Relaxed structures from a DFT study of an adlayer of NH3 on Al/Rh-terminated RhAl(110)

They can include metastable forms and reference structures, such as a clean host or a free molecule. Learned potentials proposed many of the starting structures, and made any amorphous part.

A slab (Al32H24N8Rh32), relaxed in rev-vdW-DF2 with the first 32 atoms held:
96
Lattice="10.3569 0 0 -3.4523 9.7646 0 0 0 22.5" pbc="T T F"
Rh 0.863 1.221 6
Al 3.452 1.221 6
Rh 6.042 1.221 6
Al 8.631 1.221 6
Al 0 3.662 6
Rh 2.589 3.662 6
Al 5.178 3.662 6
Rh 7.768 3.662 6
Rh -0.863 6.103 6
Al 1.726 6.103 6
Rh 4.315 6.103 6
Al 6.905 6.103 6
Al -1.726 8.544 6
Rh 0.863 8.544 6
Al 3.452 8.544 6
Rh 6.042 8.544 6
Al 0 0 8.114
Rh 2.589 0 8.114
Al 5.178 0 8.114
Rh 7.768 0 8.114
Rh -0.863 2.441 8.114
Al 1.726 2.441 8.114
Rh 4.315 2.441 8.114
Al 6.905 2.441 8.114
Al -1.726 4.882 8.114
Rh 0.863 4.882 8.114
Al 3.452 4.882 8.114
Rh 6.042 4.882 8.114
Rh -2.589 7.324 8.114
Al 0 7.324 8.114
Rh 2.589 7.324 8.114
Al 5.179 7.324 8.114
Rh 0.888 1.197 10.202
Rh 6.04 1.229 10.166
Al 8.629 1.22 10.24
Rh 2.556 3.68 10.187
Rh 7.739 3.677 10.196
Rh -0.84 6.08 10.18
Rh 4.313 6.106 10.212
Rh 0.87 8.542 10.209
Rh 6.048 8.547 10.17
Al 3.452 1.223 10.265
Al -0.007 3.653 10.261
Al 5.172 3.665 10.265
Al 1.732 6.109 10.301
Al 6.905 6.105 10.264
Al -1.722 8.542 10.27
Al 3.455 8.55 10.275
Rh 7.784 0.029 12.272
Al 5.204 0.051 12.319
Al 1.719 2.416 12.344
Rh 9.476 2.428 12.255
Rh 4.308 2.456 12.266
Al 3.436 4.866 12.337
Al 8.609 4.878 12.333
Rh -2.58 7.32 12.271
Al -0.021 7.301 12.312
Al 5.205 7.367 12.318
Al 10.336 0.001 12.404
Al 6.91 2.425 12.393
Rh 0.857 4.85 12.382
Rh 6.007 4.899 12.376
Rh 2.588 7.357 12.405
Rh -0.857 9.755 12.388
N 0.635 4.814 14.627
N 6.08 4.767 14.621
N -0.783 9.561 14.625
N 2.749 7.463 14.663
H 9.582 1.896 14.861
H 5.48 3.985 14.896
H 7.033 4.576 14.946
H 0.025 5.582 14.93
H 6.662 7.616 14.932
H -1.575 8.967 14.884
H 0.077 9.092 14.926
H 6.305 0.927 15.029
H 3.158 2.925 14.982
H 0.214 3.929 14.956
H 3.706 7.261 14.983
H 2.513 8.407 15.022
H 2.634 0.69 15.139
H 1.539 4.894 15.102
H 5.753 5.639 15.06
H 2.12 6.802 15.121
H 5.486 8.677 15.284
N 5.86 7.762 15.571
N 5.711 0.533 15.774
H 4.885 1.141 15.845
N -0.457 2.114 15.826
N 2.914 2.598 15.933
H 1.9 2.717 16.049
H -0.081 1.235 16.199
H 9.051 2.317 16.365
H 6.222 7.856 16.526
H 3.378 3.211 16.61
H 6.226 0.612 16.655
